Relaxed point defects in TiSi2N4 (R-3)

Each is one defect in a periodic cell, named by the atoms that it adds and removes. Nearby atoms may have rearranged, and its site needn't be the most stable one. Unless it was free, the lattice is the bulk crystal's, which may come from another functional.

One interstitial N atom (N49Si24Ti12, charge +1), loosely relaxed in r2SCAN:
85
Lattice="6.7514 3.8979 -6.0984 -6.7514 3.8979 -6.0984 0 7.7959 6.0984" pbc="T T T"
N -1.844 6.346 -9.904
Si -1.464 5.548 -8.392
Si 2.705 7.623 -8.404
Si -1.187 10.252 -8.405
N -2.192 8.844 -8.261
N 2.001 9.2 -8.34
N 0.231 5.343 -8.242
N -1.926 6.394 -6.973
N 2.214 6.775 -6.984
N -0.18 10.248 -7.022
Si 1.528 10.036 -6.913
Si 1.217 5.372 -6.837
Si -2.531 7.976 -6.843
N -4.627 5.136 -5.51
N 4.486 5.125 -5.492
N 0.104 13.011 -5.512
Si 5.58 6.467 -5.364
N -4.996 7.741 -5.409
N 4.603 7.891 -5.358
N -2.12 8.734 -5.357
N 1.894 9.28 -5.367
Si -3.941 3.561 -5.321
N -2.225 3.789 -5.337
N 0.363 5.414 -5.302
Ti -1.546 5.558 -5.299
Ti 2.721 7.53 -5.313
Ti -1.048 10.366 -5.337
N -2.319 11.771 -5.343
Si -1.593 13.341 -5.339
N -4.484 8.069 -4.07
Ti -5.183 6.128 -3.939
N 4.632 10.307 -3.9
N -4.5 2.943 -3.8
Ti 4.052 4.184 -3.834
Si 1.172 5.274 -3.753
N 6.417 6.303 -3.835
Si -2.657 8.109 -3.849
Si 1.629 10.066 -3.823
N 2.319 11.653 -3.826
Ti 1.108 13.1 -3.829
N 2.177 3.854 -3.704
N -2.174 6.464 -3.667
N -0.079 10.349 -3.652
N 2.265 6.613 -3.641
N -2.278 9.03 -2.472
N 0.096 5.272 -2.379
N 2.169 9.156 -2.441
Ti -1.132 2.515 -2.298
N -2.342 3.981 -2.299
Si -1.629 5.556 -2.269
Si 2.77 7.529 -2.27
N 4.496 7.695 -2.28
Ti 5.109 9.493 -2.26
Si -1.139 10.341 -2.291
N -2.124 11.761 -2.289
N 4.523 12.624 -2.285
Ti -3.975 11.411 -2.239
N -4.6 7.741 -0.874
Si 1.581 2.136 -0.764
N -1.979 6.377 -0.774
Ti -2.745 8.136 -0.787
Si -5.59 9.154 -0.777
Ti 1.607 10.024 -0.787
N -0.322 10.147 -0.767
Si 3.984 11.978 -0.759
Ti 1.101 5.292 -0.667
N 2.233 6.865 -0.734
N 2.264 11.806 -0.739
N -0.102 2.542 -0.648
N 2.47 3.721 -0.581
N -4.426 10.43 -0.601
N 4.604 10.363 -0.594
Si -1.595 5.629 0.76
Si 2.731 7.649 0.755
Si -1.17 10.219 0.757
N 0.099 5.678 0.931
N -2.215 8.855 0.905
N 2.046 9.224 0.882
N 2.247 6.828 2.181
N -0.173 10.245 2.153
Si 1.099 5.584 2.301
Si -2.735 8.012 2.306
Si 1.531 10.051 2.299
N 0.316 5.485 3.817
N 1.911 9.242 3.802

One interstitial N atom (N49Si24Ti12, charge +3), loosely relaxed in r2SCAN:
85
Lattice="6.7514 3.8979 -6.0984 -6.7514 3.8979 -6.0984 0 7.7959 6.0984" pbc="T T T"
Si -1.555 5.534 -8.396
Si 2.7 7.579 -8.434
Si -1.214 10.251 -8.389
N 1.994 9.146 -8.338
N 2.209 6.62 -7.091
N -2.033 6.437 -7.013
Si 1.526 10.016 -6.957
N -0.199 10.222 -6.997
Si 1.167 5.252 -6.898
Si -2.721 8.013 -6.85
N 4.437 5.066 -5.517
N -4.63 5.266 -5.504
N 1.982 9.182 -5.506
N 0.09 12.91 -5.479
N 0.354 5.407 -5.355
Ti 2.705 7.33 -5.414
N 4.536 7.792 -5.35
Si -4.006 3.661 -5.346
N -2.293 3.865 -5.291
Ti -1.58 5.63 -5.336
Si 5.559 6.392 -5.336
N -2.175 8.716 -5.313
Ti -1.015 10.247 -5.3
N -2.31 11.653 -5.322
Si -1.618 13.25 -5.329
Si 2.599 10.057 -4.213
N 4.376 10.214 -4.048
N -0.197 2.487 -3.873
Ti -5.209 6.098 -3.871
N 2.339 11.684 -3.859
N -4.553 2.979 -3.843
N 2.188 3.821 -3.817
Ti 4.047 4.17 -3.818
Si 1.163 5.21 -3.82
N 6.368 6.253 -3.809
N -4.522 7.879 -3.834
Si -2.802 8.051 -3.797
Ti 1.078 13.135 -3.832
N -1.877 14.104 -3.831
N -2.136 6.457 -3.666
N 2.289 6.531 -3.669
N -0.024 9.975 -3.331
N 2.101 9.075 -2.819
N 0.791 9.302 -2.585
N 0.099 5.234 -2.45
N -2.334 8.967 -2.387
N 1.859 1.476 -2.262
N -2.345 3.924 -2.297
Si -1.619 5.501 -2.323
Si 2.83 7.395 -2.31
N 4.503 7.768 -2.286
N -6.421 9.326 -2.277
Ti 5.2 9.532 -2.277
Ti -4.138 11.41 -2.263
N -2.241 11.742 -2.308
N 4.59 12.504 -2.258
Ti -1.112 2.481 -2.217
N 0.144 13.029 -2.183
N 4.467 5.021 -2.142
Si -1.342 10.329 -2.082
Si 1.6 2.306 -0.751
Ti 1.061 5.328 -0.77
N -1.891 6.297 -0.79
N 2.15 6.987 -0.789
N -4.578 7.71 -0.785
N 2.218 11.662 -0.804
Si 3.948 11.877 -0.754
N 2.312 3.899 -0.738
Ti -2.705 8.042 -0.742
Si -5.577 9.123 -0.746
Ti 1.467 9.914 -0.717
N -0.107 2.586 -0.573
N -0.409 10.278 -0.632
N 4.596 10.258 -0.611
N -4.524 10.488 -0.588
Si -1.563 5.475 0.696
Si 2.712 7.587 0.771
N 0.118 5.393 0.934
N -2.18 8.885 0.92
N 2.01 9.157 0.932
Si -1.234 10.322 0.87
N 2.194 6.716 2.152
Si 1.182 5.333 2.282
Si -2.712 8.111 2.308
Si 1.508 10.044 2.32

One interstitial N atom (N49Si24Ti12, charge -1), loosely relaxed in r2SCAN:
85
Lattice="6.7514 3.8979 -6.0984 -6.7514 3.8979 -6.0984 0 7.7959 6.0984" pbc="T T T"
N -1.908 6.334 -9.886
N 2.194 6.879 -9.923
N -0.332 10.136 -9.841
Si -1.52 5.545 -8.374
Si 2.69 7.628 -8.424
N 0.189 5.358 -8.259
N 1.976 9.192 -8.255
Si -1.201 10.243 -8.341
N -2.228 8.865 -8.216
N -2.013 6.411 -6.973
N 2.24 6.738 -7.022
N -0.199 10.252 -6.955
Si 1.201 5.366 -6.873
Si 1.507 10.059 -6.85
Si -2.699 7.995 -6.813
N 4.479 5.049 -5.454
N -4.53 5.232 -5.465
N 0.08 13.048 -5.495
N -2.235 3.779 -5.374
N 0.331 5.486 -5.371
N 4.611 7.813 -5.358
Si -3.955 3.612 -5.334
Ti -1.614 5.582 -5.305
Ti 2.727 7.531 -5.348
N -2.202 8.725 -5.311
N 1.889 9.272 -5.337
Ti -1.116 10.307 -5.292
N -2.344 11.747 -5.308
Si -1.631 13.32 -5.315
Si 5.555 6.379 -5.227
N 2.112 3.91 -3.754
Ti 3.997 4.183 -3.781
Si 1.15 5.371 -3.838
Ti -5.132 6.129 -3.829
N -4.536 7.934 -3.79
Si -2.812 8.087 -3.81
Si 1.617 10.076 -3.807
N 2.329 11.651 -3.815
Ti 1.1 13.095 -3.834
N -2.278 6.453 -3.687
N 2.343 6.634 -3.687
N -0.091 10.359 -3.638
N 0.068 5.634 -2.562
N 2.178 9.171 -2.453
N -2.388 4.02 -2.422
N -2.271 8.995 -2.439
N 1.902 1.48 -2.276
Ti -1.151 2.567 -2.316
Si -1.633 5.581 -2.323
Si 2.784 7.551 -2.27
N 4.518 7.72 -2.272
Ti 5.134 9.518 -2.269
Si -1.163 10.325 -2.28
Ti -4.042 11.417 -2.271
N -2.163 11.743 -2.276
N 4.536 12.536 -2.262
N -0.085 3.639 -1.249
Ti 1.034 5.228 -0.842
N -1.946 6.319 -0.762
N 2.208 6.927 -0.767
N -4.606 7.758 -0.763
Ti -2.726 8.076 -0.771
Si -5.606 9.173 -0.765
Ti 1.607 9.982 -0.766
N -0.323 10.132 -0.769
Si 3.967 11.936 -0.751
Si 1.703 2.247 -0.729
N 2.376 3.829 -0.665
N 2.234 11.785 -0.742
N 4.559 10.317 -0.575
N -4.498 10.5 -0.606
N -0.034 2.421 -0.437
Si -1.514 5.527 0.74
Si 2.694 7.621 0.741
Si -1.186 10.214 0.743
N 0.186 5.398 0.895
N -2.225 8.845 0.904
N 2.037 9.217 0.927
N -2.054 6.383 2.135
N -0.197 10.249 2.122
N 2.21 6.764 2.158
Si 1.166 5.399 2.285
Si -2.71 7.972 2.312
Si 1.496 10.091 2.317
N 0.31 5.468 3.814

One interstitial N atom (N49Si24Ti12, charge -3), loosely relaxed in r2SCAN:
85
Lattice="6.7514 3.8979 -6.0984 -6.7514 3.8979 -6.0984 0 7.7959 6.0984" pbc="T T T"
N -1.813 6.327 -9.898
Si -1.533 5.516 -8.37
Si 2.726 7.585 -8.355
Si -1.25 10.223 -8.384
N -2.192 8.788 -8.28
N 0.183 5.32 -8.217
N 1.967 9.132 -8.231
N -2.137 6.393 -7.057
N 2.226 6.675 -6.979
N -0.264 10.232 -6.967
Si 1.45 10.041 -6.865
Si 1.202 5.272 -6.827
Si -2.827 8.086 -6.744
N -3.381 9.732 -6.077
N 4.432 5.075 -5.474
N -4.67 5.225 -5.489
N 0.153 13.141 -5.494
N 1.876 9.267 -5.374
Ti -1.399 10.101 -5.398
Si -3.935 3.659 -5.34
N -2.233 3.897 -5.343
N 0.337 5.448 -5.307
Ti -1.574 5.823 -5.327
Si 5.545 6.399 -5.319
Ti 2.688 7.519 -5.321
N 4.585 7.845 -5.292
N -2.267 11.809 -5.295
Si -1.557 13.337 -5.323
N -1.851 8.054 -5.223
Si 1.542 10.13 -3.891
N 2.29 11.702 -3.903
N -4.498 3.014 -3.801
N 2.15 3.864 -3.775
Ti 4.042 4.13 -3.8
Si 1.153 5.277 -3.758
Ti -5.154 6.078 -3.818
N 6.408 6.266 -3.799
N -4.478 7.872 -3.814
Ti 1.092 13.169 -3.812
Si -2.735 7.882 -3.745
N -0.176 10.286 -3.74
N 2.231 6.647 -3.642
N -2.296 6.251 -3.489
N 2.27 9.32 -2.59
N -2.251 8.926 -2.445
Ti -1.109 2.402 -2.273
N 0.157 5.292 -2.345
Si 2.718 7.693 -2.345
N 4.461 7.705 -2.274
N -6.424 9.308 -2.286
Ti 5.141 9.496 -2.267
Si -1.174 10.298 -2.33
Ti -4.064 11.446 -2.283
N -2.172 11.71 -2.313
N 4.479 12.56 -2.285
N -2.309 3.868 -2.182
Si -1.563 5.441 -2.192
N 1.846 7.512 -0.863
Si 1.54 2.24 -0.763
N 2.249 3.769 -0.795
N -4.604 7.727 -0.792
Ti -2.708 8.054 -0.764
Si -5.562 9.175 -0.765
Ti 1.553 9.76 -0.761
N -0.356 10.127 -0.78
Ti 1.38 5.473 -0.688
N -1.895 6.308 -0.709
N 2.214 11.681 -0.742
Si 3.916 11.916 -0.745
N -0.171 2.434 -0.591
N 4.651 10.35 -0.598
N -4.451 10.499 -0.61
Si 2.81 7.492 0.664
Si -1.224 10.304 0.74
Si -1.469 5.531 0.78
N 0.246 5.344 0.879
N -2.244 8.898 0.894
N 2.114 9.18 0.968
N -1.986 6.44 2.146
N -0.205 10.255 2.129
N 2.165 6.794 2.197
Si 1.233 5.354 2.297
Si -2.746 7.987 2.27
Si 1.51 10.057 2.282
N 1.793 9.25 3.812

One interstitial N atom (N49Si24Ti12, charge +2, atomic moments summing to 0.7 μB), loosely relaxed in r2SCAN:
85
Lattice="6.7514 3.8979 -6.0984 -6.7514 3.8979 -6.0984 0 7.7959 6.0984" pbc="T T T"
N -1.853 6.347 -9.909
N 2.246 6.834 -9.899
Si -1.483 5.555 -8.394
Si 2.711 7.601 -8.403
Si -1.194 10.257 -8.396
N -2.209 8.857 -8.25
N 2.005 9.18 -8.321
N 0.211 5.352 -8.241
N -1.978 6.399 -6.976
N 2.215 6.764 -6.984
N -0.176 10.257 -7.025
Si 1.527 10.037 -6.905
Si 1.207 5.369 -6.846
Si -2.518 7.998 -6.828
N -4.649 5.131 -5.496
N 4.49 5.109 -5.488
N 0.1 12.997 -5.515
Si 5.571 6.455 -5.36
N 4.592 7.874 -5.355
N 1.891 9.285 -5.363
Si -3.945 3.552 -5.319
N -2.233 3.792 -5.337
N 0.351 5.423 -5.312
Ti -1.559 5.556 -5.305
Ti 2.706 7.534 -5.321
N -4.945 7.667 -5.34
N -2.091 8.744 -5.348
Ti -1.03 10.389 -5.334
N -2.324 11.771 -5.342
Si -1.596 13.343 -5.343
N -4.442 8.067 -4.072
Ti -5.205 6.072 -3.896
Ti 4.05 4.183 -3.829
Si 1.174 5.285 -3.779
N 6.41 6.295 -3.828
Si -2.612 8.116 -3.842
Si 1.633 10.076 -3.822
N 2.334 11.654 -3.834
Ti 1.104 13.086 -3.828
N 2.169 3.864 -3.691
N -2.179 6.462 -3.669
N 2.265 6.619 -3.65
N -0.07 10.375 -3.645
N -2.262 9.035 -2.463
N 0.093 5.309 -2.4
N 2.182 9.17 -2.446
Ti -1.139 2.497 -2.297
N -2.337 3.974 -2.303
Si -1.643 5.553 -2.275
Si 2.776 7.548 -2.292
N 4.497 7.705 -2.281
Ti 5.115 9.499 -2.264
Si -1.132 10.355 -2.286
N -2.136 11.764 -2.287
N 4.525 12.61 -2.287
Ti -3.98 11.413 -2.238
N -4.59 7.738 -0.885
Si 1.551 2.118 -0.761
Ti 1.081 5.364 -0.75
N -1.954 6.368 -0.772
Ti -2.734 8.131 -0.787
Si -5.589 9.145 -0.777
Ti 1.608 10.032 -0.787
N -0.317 10.163 -0.763
Si 3.981 11.972 -0.759
N 2.225 6.891 -0.748
N 2.261 11.809 -0.739
N -0.107 2.561 -0.64
N -4.435 10.434 -0.607
N 4.601 10.357 -0.602
N 2.449 3.756 -0.506
Si -1.598 5.595 0.748
Si 2.731 7.662 0.758
Si -1.167 10.229 0.758
N 0.133 5.566 0.897
N -2.209 8.863 0.895
N 2.043 9.23 0.887
N -2.069 6.419 2.173
N 2.227 6.827 2.171
N -0.177 10.254 2.16
Si 1.11 5.572 2.305
Si -2.722 8.012 2.293
Si 1.527 10.06 2.301
N 0.32 5.462 3.807
N 1.913 9.253 3.809

One interstitial N atom (N49Si24Ti12, charge -2, atomic moments summing to 0.7 μB), loosely relaxed in r2SCAN:
85
Lattice="6.7514 3.8979 -6.0984 -6.7514 3.8979 -6.0984 0 7.7959 6.0984" pbc="T T T"
N -1.826 6.328 -9.9
Si -1.529 5.514 -8.38
Si 2.727 7.588 -8.359
Si -1.242 10.229 -8.396
N -2.188 8.796 -8.291
N 0.183 5.318 -8.224
N 1.978 9.142 -8.238
N -2.107 6.391 -7.051
N 2.221 6.68 -6.985
N -0.255 10.24 -6.977
Si 1.462 10.043 -6.867
Si 1.192 5.286 -6.829
Si -2.798 8.038 -6.805
N -3.384 9.735 -6.091
N 4.432 5.08 -5.484
N -4.651 5.229 -5.486
N 0.143 13.133 -5.492
N 1.873 9.264 -5.374
Ti -1.354 10.15 -5.398
Si -3.938 3.654 -5.334
N -2.229 3.884 -5.346
N 0.326 5.448 -5.305
Ti -1.589 5.766 -5.321
Si 5.544 6.403 -5.328
Ti 2.689 7.517 -5.328
N 4.581 7.844 -5.301
N -2.288 11.812 -5.294
Si -1.564 13.342 -5.325
N -1.938 8.17 -5.236
Si 1.539 10.125 -3.892
N 2.291 11.693 -3.892
N -4.496 3.009 -3.8
N 2.154 3.863 -3.777
Ti 4.042 4.135 -3.817
Si 1.157 5.277 -3.76
Ti -5.168 6.076 -3.819
N 6.405 6.265 -3.808
N -4.483 7.868 -3.804
Ti 1.095 13.163 -3.813
N 2.235 6.644 -3.65
Si -2.744 7.899 -3.736
N -0.181 10.297 -3.743
N -2.239 6.282 -3.512
N 2.219 9.293 -2.572
N -2.254 8.931 -2.434
Ti -1.114 2.41 -2.272
N 0.161 5.277 -2.343
Si 2.725 7.676 -2.349
N 4.464 7.707 -2.282
N -6.423 9.312 -2.277
Ti 5.151 9.498 -2.266
Si -1.176 10.299 -2.326
Ti -4.063 11.437 -2.268
N -2.175 11.711 -2.309
N 4.477 12.565 -2.286
N -2.309 3.881 -2.193
Si -1.559 5.449 -2.194
Si 1.545 2.232 -0.76
N 2.268 3.762 -0.792
N 1.919 7.401 -0.849
N -4.601 7.73 -0.785
Ti -2.708 8.055 -0.757
Si -5.563 9.171 -0.757
Ti 1.571 9.812 -0.764
N -0.344 10.129 -0.781
Si 3.92 11.921 -0.75
Ti 1.334 5.422 -0.69
N -1.892 6.31 -0.711
N 2.21 11.693 -0.739
N -0.162 2.441 -0.592
N 4.632 10.346 -0.6
N -4.451 10.495 -0.599
Si 2.779 7.536 0.719
Si -1.211 10.29 0.743
Si -1.48 5.531 0.781
N 0.237 5.334 0.891
N -2.24 8.895 0.899
N 2.087 9.184 0.966
N -0.203 10.258 2.138
N -1.996 6.433 2.153
N 2.168 6.779 2.205
Si 1.222 5.345 2.31
Si -2.745 7.986 2.274
Si 1.509 10.061 2.294
N 1.807 9.246 3.815

One interstitial Ti atom (N48Si24Ti13, charge +4), loosely relaxed in r2SCAN:
85
Lattice="6.7514 3.8979 -6.0984 -6.7514 3.8979 -6.0984 0 7.7959 6.0984" pbc="T T T"
Si -1.51 5.526 -8.387
Si 2.719 7.62 -8.388
Si -1.207 10.235 -8.388
N 0.198 5.345 -8.283
N -2.22 8.848 -8.284
N 2.026 9.191 -8.284
N -2.007 6.398 -6.993
N 2.212 6.755 -6.993
N -0.205 10.229 -6.993
Si 1.187 5.38 -6.888
Si -2.683 7.974 -6.888
Si 1.499 10.03 -6.889
N 4.539 5.079 -5.5
N -4.619 5.223 -5.499
N 0.083 13.081 -5.5
N 0.337 5.393 -5.364
N -2.247 8.705 -5.365
N 1.914 9.288 -5.365
Si -3.956 3.634 -5.326
N -2.226 3.814 -5.32
Ti -1.567 5.623 -5.324
Si 5.582 6.448 -5.326
Ti 2.663 7.524 -5.324
N 4.561 7.856 -5.319
Ti -1.094 10.236 -5.323
N -2.332 11.711 -5.318
Si -1.624 13.3 -5.326
N 2.18 3.81 -3.869
Si 1.182 5.229 -3.853
N -4.541 7.902 -3.868
Si -2.812 8.055 -3.855
Si 1.634 10.102 -3.854
N 2.364 11.676 -3.869
N -4.484 2.983 -3.806
Ti 4.075 4.152 -3.845
Ti -5.189 6.088 -3.844
N 6.41 6.316 -3.806
Ti 1.117 13.144 -3.845
N -1.925 14.082 -3.806
N -2.144 6.469 -3.662
N 2.218 6.603 -3.661
N -0.073 10.315 -3.661
N 0.094 5.143 -2.498
N -2.342 9.038 -2.497
N 2.255 9.204 -2.498
Si -1.594 5.56 -2.311
Si 2.732 7.533 -2.309
Si -1.136 10.29 -2.309
Ti -1.102 2.54 -2.241
N -2.322 3.986 -2.249
N 4.459 7.685 -2.247
Ti 5.101 9.466 -2.243
Ti -3.997 11.378 -2.241
N -2.134 11.709 -2.247
Si 1.63 2.251 -0.758
N 2.36 3.825 -0.802
Ti 1.089 5.176 -0.845
N -1.788 6.444 -0.763
N 2.061 6.924 -0.761
N -4.619 7.737 -0.804
Ti -2.813 8.161 -0.843
Si -5.617 9.156 -0.759
N -0.273 10.013 -0.761
Ti 1.729 10.047 -0.843
N 2.261 11.825 -0.805
Si 3.989 11.977 -0.759
N -0.069 2.68 -0.585
N 4.464 10.29 -0.585
N -4.395 10.414 -0.586
Si -1.6 5.528 0.732
Si 2.765 7.541 0.734
Si -1.161 10.315 0.732
N 0.153 5.568 0.875
Ti 0.003 7.793 0.92
N -2.001 8.776 0.875
N 1.855 9.041 0.877
N -1.839 6.546 2.124
N 2.002 6.827 2.125
N -0.16 10.012 2.123
Si 1.145 5.323 2.317
Si -2.711 8.039 2.316
Si 1.57 10.024 2.318
N 0.277 5.416 3.826
N -2.195 8.742 3.826
N 1.921 9.225 3.828

One interstitial Ti atom (N48Si24Ti13, charge +3, atomic moments summing to 0.9 μB), loosely relaxed in r2SCAN:
85
Lattice="6.7514 3.8979 -6.0984 -6.7514 3.8979 -6.0984 0 7.7959 6.0984" pbc="T T T"
Si -1.521 5.535 -8.397
Si 2.713 7.6 -8.4
Si -1.194 10.242 -8.397
N 0.185 5.341 -8.274
N -2.221 8.864 -8.275
N 2.044 9.181 -8.272
N -2.034 6.409 -7.01
N 2.214 6.733 -7.005
N -0.182 10.242 -7.01
Si 1.184 5.36 -6.883
Si -2.703 7.988 -6.883
Si 1.525 10.046 -6.884
N 4.517 5.074 -5.506
N -4.61 5.254 -5.5
N 0.101 13.068 -5.509
N 0.33 5.411 -5.361
N -2.228 8.699 -5.359
N 1.898 9.278 -5.358
Si -3.978 3.651 -5.338
N -2.248 3.821 -5.326
Ti -1.582 5.623 -5.341
Si 5.58 6.431 -5.335
Ti 2.67 7.517 -5.336
N 4.563 7.836 -5.316
Ti -1.078 10.239 -5.338
N -2.302 11.721 -5.327
Si -1.602 13.31 -5.339
N 2.18 3.849 -3.862
N -4.514 7.883 -3.862
N 2.335 11.663 -3.857
N -4.522 2.993 -3.823
Ti 4.076 4.17 -3.841
Si 1.169 5.26 -3.845
Ti -5.173 6.079 -3.835
N 6.418 6.29 -3.818
Si -2.783 8.043 -3.844
Si 1.614 10.087 -3.843
Ti 1.101 13.132 -3.842
N -1.907 14.101 -3.82
N -2.15 6.439 -3.671
N 2.232 6.616 -3.665
N -0.09 10.331 -3.666
N 0.091 5.18 -2.485
N -2.295 9.003 -2.481
N 2.209 9.189 -2.481
N 1.907 1.467 -2.275
Ti -1.103 2.494 -2.257
N -2.324 3.926 -2.301
Si -1.618 5.509 -2.319
Si 2.762 7.543 -2.312
N 4.488 7.704 -2.278
Ti 5.132 9.481 -2.257
Si -1.158 10.314 -2.313
Ti -4.028 11.404 -2.253
N -2.167 11.726 -2.278
Si 1.616 2.281 -0.755
N 2.335 3.86 -0.785
Ti 1.097 5.264 -0.832
N -1.904 6.324 -0.794
N 2.162 6.907 -0.771
N -4.581 7.751 -0.79
Ti -2.732 8.078 -0.834
Si -5.587 9.162 -0.766
Ti 1.651 10.021 -0.828
N -0.297 10.125 -0.775
N 2.25 11.794 -0.792
Si 3.976 11.955 -0.764
N -0.09 2.628 -0.597
N 4.517 10.301 -0.598
N -4.459 10.486 -0.607
Si -1.592 5.516 0.723
Si 2.796 7.548 0.728
Si -1.194 10.304 0.719
N 0.155 5.558 0.886
N -2.057 8.788 0.872
N 1.887 9.052 0.908
Ti 0.087 7.83 1.278
N -1.885 6.517 2.125
N 2.057 6.796 2.117
N -0.16 10.029 2.107
Si 1.174 5.301 2.3
Si -2.742 8.023 2.295
Si 1.577 10.068 2.315
N 0.309 5.417 3.81
N -2.208 8.71 3.812

One interstitial Si atom (N48Si25Ti12, charge +4), loosely relaxed in r2SCAN:
85
Lattice="6.7514 3.8979 -6.0984 -6.7514 3.8979 -6.0984 0 7.7959 6.0984" pbc="T T T"
N -0.286 10.089 -9.83
Si -1.479 5.485 -8.381
Si 2.757 7.498 -8.362
N -2.222 8.794 -8.266
Si -1.178 10.159 -8.332
N 0.222 5.306 -8.227
N 2.041 9.071 -8.237
N -2.031 6.318 -6.983
Si -4.988 5.943 -6.881
N 2.263 6.678 -6.95
Si -2.677 7.91 -6.886
Si 1.504 9.958 -6.861
N -0.199 10.124 -6.932
Si 1.201 5.324 -6.817
N -4.612 5.038 -5.486
N 4.572 5.06 -5.486
N 0.112 13.039 -5.494
N -2.162 3.759 -5.361
N -2.258 8.645 -5.375
N 1.986 9.256 -5.351
Si -3.869 3.477 -5.309
N 0.341 5.43 -5.284
Ti -1.587 5.563 -5.302
Ti 2.721 7.49 -5.304
N 4.629 7.823 -5.309
Ti -1.129 10.215 -5.29
N -2.307 11.713 -5.338
Si -1.594 13.293 -5.324
Si 5.597 6.394 -5.213
N -4.752 7.936 -4.189
Si -2.906 8.051 -3.905
N -4.436 2.892 -3.78
Ti 4.041 4.116 -3.82
Si 1.187 5.306 -3.754
Ti -5.125 5.913 -3.805
Si 1.67 10.067 -3.835
N 2.36 11.649 -3.848
Ti 1.12 13.081 -3.815
N -1.885 14.071 -3.787
N 2.134 3.864 -3.675
N -2.47 6.382 -3.675
N -0.055 10.226 -3.66
N 2.294 6.621 -3.629
N -2.377 8.982 -2.53
N 2.322 9.205 -2.487
N 0.005 5.603 -2.441
Si -1.788 5.554 -2.313
Si 2.846 7.567 -2.308
Si -1.127 10.234 -2.315
Ti -3.935 11.285 -2.252
N -2.104 11.667 -2.281
Ti -1.051 2.458 -2.191
N -2.277 3.91 -2.247
N 4.554 7.645 -2.23
Ti 5.083 9.473 -2.248
Ti 0.246 6.731 -0.982
N -4.671 7.673 -0.931
N 2.38 3.686 -0.791
N -1.882 6.44 -0.767
N 2.083 7.149 -0.758
Ti -2.919 8.314 -0.77
Si -5.633 9.111 -0.776
N -0.292 9.926 -0.785
Ti 1.702 9.968 -0.778
N 2.269 11.767 -0.715
Si 3.994 11.942 -0.737
N -4.306 10.257 -0.582
N 4.569 10.309 -0.583
N 0.118 2.78 -0.351
Si 1.169 4.122 0.257
Si -1.642 5.546 0.746
N 0.194 5.487 0.724
Si 2.752 7.684 0.794
Si -1.124 10.182 0.774
N -2.182 8.842 0.917
N 2.062 9.239 0.954
N 2.237 6.756 2.139
N -1.976 6.419 2.157
N -0.189 10.24 2.232
Si 1.1 5.536 2.311
Si -2.69 7.993 2.307
Si 1.534 10.052 2.351
N 0.297 5.505 3.807
N -2.174 8.702 3.84
N 1.861 9.107 3.806

One interstitial Si atom (N48Si25Ti12, charge +3, atomic moments summing to 0.8 μB), loosely relaxed in r2SCAN:
85
Lattice="6.7514 3.8979 -6.0984 -6.7514 3.8979 -6.0984 0 7.7959 6.0984" pbc="T T T"
N -0.271 10.108 -9.835
Si -1.476 5.491 -8.379
Si 2.723 7.491 -8.36
N -2.207 8.801 -8.266
Si -1.168 10.173 -8.342
N 0.222 5.294 -8.234
N 2.014 9.064 -8.234
N -2.017 6.328 -6.979
N 2.25 6.665 -6.947
Si -2.666 7.92 -6.882
Si 1.509 9.966 -6.859
N -0.191 10.154 -6.939
Si 1.206 5.297 -6.83
N -4.633 5.055 -5.481
N 4.583 5.057 -5.488
N 0.124 13.02 -5.495
N -2.23 8.647 -5.37
Si -3.893 3.493 -5.306
N -2.186 3.777 -5.342
N 0.342 5.411 -5.314
Ti -1.58 5.571 -5.292
Ti 2.698 7.48 -5.295
N 4.602 7.813 -5.305
N 1.964 9.252 -5.346
Ti -1.115 10.233 -5.291
N -2.296 11.722 -5.313
Si -1.579 13.297 -5.321
Si 5.598 6.405 -5.212
N -4.73 7.959 -4.188
Si -2.9 8.058 -3.904
N 2.368 11.65 -3.853
N -4.462 2.892 -3.784
Ti 4.043 4.123 -3.821
Si 1.158 5.287 -3.767
Ti -5.091 5.946 -3.802
Si 1.669 10.071 -3.83
Ti 1.118 13.067 -3.818
N -1.867 14.083 -3.787
N 2.143 3.864 -3.69
N -2.528 6.373 -3.672
N -0.055 10.259 -3.653
N 2.262 6.62 -3.612
N -0.06 5.486 -2.537
N -2.358 8.982 -2.529
N 2.312 9.207 -2.49
N -2.321 3.887 -2.257
Si -1.794 5.521 -2.338
Si 2.847 7.572 -2.295
N 4.561 7.654 -2.252
Si -1.133 10.259 -2.308
N -2.12 11.685 -2.283
Ti -1.058 2.483 -2.194
Ti 5.096 9.475 -2.248
Ti -3.952 11.301 -2.246
Ti 0.323 6.598 -1.01
N -4.633 7.672 -0.921
Si 1.745 2.067 -0.775
N 2.392 3.692 -0.78
N -1.889 6.382 -0.779
Ti -2.835 8.223 -0.787
Si -5.602 9.109 -0.767
Ti 1.667 9.943 -0.778
N -0.3 10.022 -0.776
N 2.155 7.157 -0.747
N 2.281 11.747 -0.728
Si 4.002 11.937 -0.742
N -4.327 10.297 -0.581
N 4.598 10.312 -0.58
N 0.112 2.804 -0.357
Si 1.164 4.166 0.244
Si -1.642 5.535 0.754
N 0.157 5.455 0.813
Si 2.756 7.686 0.796
Si -1.136 10.206 0.772
N -2.168 8.839 0.902
N 2.059 9.24 0.963
N -1.996 6.415 2.162
N 2.231 6.766 2.152
N -0.196 10.254 2.227
Si 1.1 5.531 2.329
Si -2.682 7.997 2.301
Si 1.526 10.057 2.35
N 0.309 5.491 3.827
N -2.165 8.704 3.836
N 1.847 9.124 3.814
